Relaxed structures: Im-3m Cr(100) on P63/mmc YCuO2(11-20)

8 cells of Cr(100) on 1 of YCuO2(11-20), with [010] along [1-100]; the film is strained by +3.3% and −3.9% in the plane and +0.3% along its normal. The learned potential PET-MAD placed the film on the substrate, for up to three pairs of terminations. DFT then relaxed up to 6 Å on each side of the interface, with the rest of the substrate held and the rest of the film rigid, and the same atoms of each slab alone.

The interface (Cr64Cu22O44Y22), relaxed in r2SCAN+rVV10:
152
Lattice="6.0948 0 0 0 11.3472 0 0 0 43.2" pbc="T T F"
O 4.213 1.042 6.725
O 4.219 4.618 6.735
O 1.883 6.714 6.727
O 1.874 10.29 6.738
Cu 4.247 2.83 6.831
Y 6.092 5.678 6.791
Cu 1.859 8.502 6.834
Y 6.092 11.343 6.794
Y 3.046 0 8.293
Y 3.046 5.668 8.294
O 0.992 1.038 8.391
Cu 0.941 2.838 8.432
O 0.99 4.637 8.391
O 5.099 6.71 8.392
Cu 5.145 8.509 8.436
O 5.1 10.308 8.396
O 4.061 1.022 10.139
Cu 4.072 2.836 10.125
O 4.062 4.65 10.142
O 2.033 6.694 10.139
Cu 2.027 8.509 10.123
O 2.033 10.323 10.141
Y 0 0.001 10.185
Y 6.094 5.674 10.185
Y 3.047 0 11.902
O 1.016 1.024 11.902
Cu 1.016 2.837 11.902
O 1.016 4.649 11.902
Y 3.047 5.674 11.902
O 5.079 6.698 11.902
Cu 5.079 8.51 11.902
O 5.079 10.323 11.902
Y 0 0 13.662
O 4.063 1.024 13.662
Cu 4.063 2.837 13.662
O 4.063 4.649 13.662
Y 0 5.674 13.662
O 2.032 6.698 13.662
Cu 2.032 8.51 13.662
O 2.032 10.323 13.662
Y 3.047 0 15.421
O 1.016 1.024 15.421
Cu 1.016 2.837 15.421
O 1.016 4.649 15.421
Y 3.047 5.674 15.421
O 5.079 6.698 15.421
Cu 5.079 8.51 15.421
O 5.079 10.323 15.421
Y 0 0 17.181
O 4.063 1.024 17.181
Cu 4.063 2.837 17.181
O 4.063 4.649 17.181
Y 0 5.674 17.181
O 2.032 6.698 17.181
Cu 2.032 8.51 17.181
O 2.032 10.323 17.181
Y 3.047 0 18.94
O 1.016 1.024 18.94
Cu 1.016 2.837 18.94
O 1.016 4.649 18.94
Y 3.047 5.674 18.94
O 5.079 6.698 18.94
Cu 5.079 8.51 18.94
O 5.079 10.323 18.94
Cu 2.025 8.511 20.63
Cu 4.021 2.837 20.747
Y 6.074 5.692 20.66
O 2.024 6.714 20.703
O 2.024 10.307 20.703
Y 6.074 11.328 20.66
O 4.028 1.016 20.776
O 4.028 4.658 20.776
O 5.085 6.814 22.345
O 5.084 10.207 22.345
O 1.069 1.026 22.398
O 1.07 4.648 22.398
Cu 1.018 2.837 22.564
Y 3.047 5.83 22.559
Y 3.047 11.192 22.56
Cu 4.942 8.51 23.516
Y 6.034 5.721 23.939
Y 6.034 11.299 23.939
O 4.1 0.962 24.262
O 4.099 4.713 24.262
O 1.774 6.87 24.254
O 1.775 10.152 24.254
Cu 2.917 8.51 24.646
Cu 5.875 2.836 24.791
Cr 4.245 1.331 26.105
Cr 4.245 4.343 26.105
Cr 4.445 7.173 26.149
Cr 1.414 1.461 26.218
Cr 1.414 4.212 26.218
Cr 1.489 7.045 26.156
Cr 4.445 9.847 26.15
Cr 1.489 9.976 26.156
Cr 5.878 2.837 27.526
Cr 5.942 0.003 27.558
Cr 2.909 2.837 27.648
Cr 5.942 5.67 27.558
Cr 2.896 8.51 27.618
Cr 5.988 8.51 27.598
Cr 2.899 5.685 27.66
Cr 2.899 11.336 27.66
Cr 1.358 1.419 29.11
Cr 4.42 1.419 29.092
Cr 1.357 4.255 29.11
Cr 4.42 4.255 29.092
Cr 1.371 7.092 29.103
Cr 4.433 7.091 29.102
Cr 1.371 9.929 29.103
Cr 4.433 9.929 29.102
Cr 2.894 -0.001 30.587
Cr 5.94 0 30.571
Cr 2.893 2.837 30.583
Cr 5.935 2.837 30.56
Cr 2.894 5.674 30.587
Cr 5.94 5.673 30.571
Cr 2.897 8.51 30.577
Cr 5.946 8.51 30.579
Cr 1.37 1.418 32.055
Cr 4.418 1.418 32.055
Cr 1.37 4.255 32.055
Cr 4.418 4.255 32.055
Cr 1.37 7.092 32.055
Cr 4.418 7.092 32.055
Cr 1.37 9.929 32.055
Cr 4.418 9.929 32.055
Cr 2.894 0 33.535
Cr 5.942 0 33.535
Cr 2.894 2.837 33.535
Cr 5.942 2.837 33.535
Cr 2.894 5.673 33.535
Cr 5.942 5.673 33.535
Cr 2.894 8.51 33.535
Cr 5.942 8.51 33.535
Cr 1.37 1.418 35.015
Cr 4.418 1.418 35.015
Cr 1.37 4.255 35.015
Cr 4.418 4.255 35.015
Cr 1.37 7.092 35.015
Cr 4.418 7.092 35.015
Cr 1.37 9.929 35.015
Cr 4.418 9.929 35.015
Cr 2.894 0 36.495
Cr 5.942 0 36.495
Cr 2.894 2.837 36.495
Cr 5.942 2.837 36.495
Cr 2.894 5.673 36.495
Cr 5.942 5.673 36.495
Cr 2.894 8.51 36.495
Cr 5.942 8.51 36.495

The strained slab of Im-3m Cr(100) alone (Cr64), relaxed in r2SCAN+rVV10:
64
Lattice="6.0948 0 0 0 11.3472 0 0 0 24" pbc="T T F"
Cr 1.324 1.42 6.822
Cr 4.371 1.42 6.822
Cr 1.324 4.257 6.822
Cr 4.371 4.257 6.822
Cr 1.324 7.093 6.822
Cr 4.371 7.093 6.822
Cr 1.324 9.93 6.822
Cr 4.371 9.93 6.822
Cr 2.847 0.001 8.291
Cr 5.895 0.001 8.291
Cr 2.847 2.838 8.291
Cr 5.895 2.838 8.291
Cr 2.847 5.675 8.291
Cr 5.895 5.675 8.291
Cr 2.847 8.512 8.291
Cr 5.895 8.512 8.291
Cr 1.324 1.42 9.785
Cr 4.371 1.42 9.785
Cr 1.324 4.257 9.785
Cr 4.371 4.257 9.785
Cr 1.324 7.093 9.785
Cr 4.371 7.093 9.785
Cr 1.324 9.93 9.785
Cr 4.371 9.93 9.785
Cr 2.847 0.001 11.263
Cr 5.895 0.001 11.263
Cr 2.847 2.838 11.263
Cr 5.895 2.838 11.263
Cr 2.847 5.675 11.263
Cr 5.895 5.675 11.263
Cr 2.847 8.512 11.263
Cr 5.895 8.512 11.263
Cr 1.324 1.42 12.74
Cr 4.371 1.42 12.74
Cr 1.324 4.257 12.74
Cr 4.371 4.257 12.74
Cr 1.324 7.093 12.74
Cr 4.371 7.093 12.74
Cr 1.324 9.93 12.74
Cr 4.371 9.93 12.74
Cr 2.847 0.001 14.22
Cr 5.895 0.001 14.22
Cr 2.847 2.838 14.22
Cr 5.895 2.838 14.22
Cr 2.847 5.675 14.22
Cr 5.895 5.675 14.22
Cr 2.847 8.512 14.22
Cr 5.895 8.512 14.22
Cr 1.324 1.42 15.7
Cr 4.371 1.42 15.7
Cr 1.324 4.257 15.7
Cr 4.371 4.257 15.7
Cr 1.324 7.093 15.7
Cr 4.371 7.093 15.7
Cr 1.324 9.93 15.7
Cr 4.371 9.93 15.7
Cr 2.847 0.001 17.181
Cr 5.895 0.001 17.181
Cr 2.847 2.838 17.181
Cr 5.895 2.838 17.181
Cr 2.847 5.675 17.181
Cr 5.895 5.675 17.181
Cr 2.847 8.512 17.181
Cr 5.895 8.512 17.181
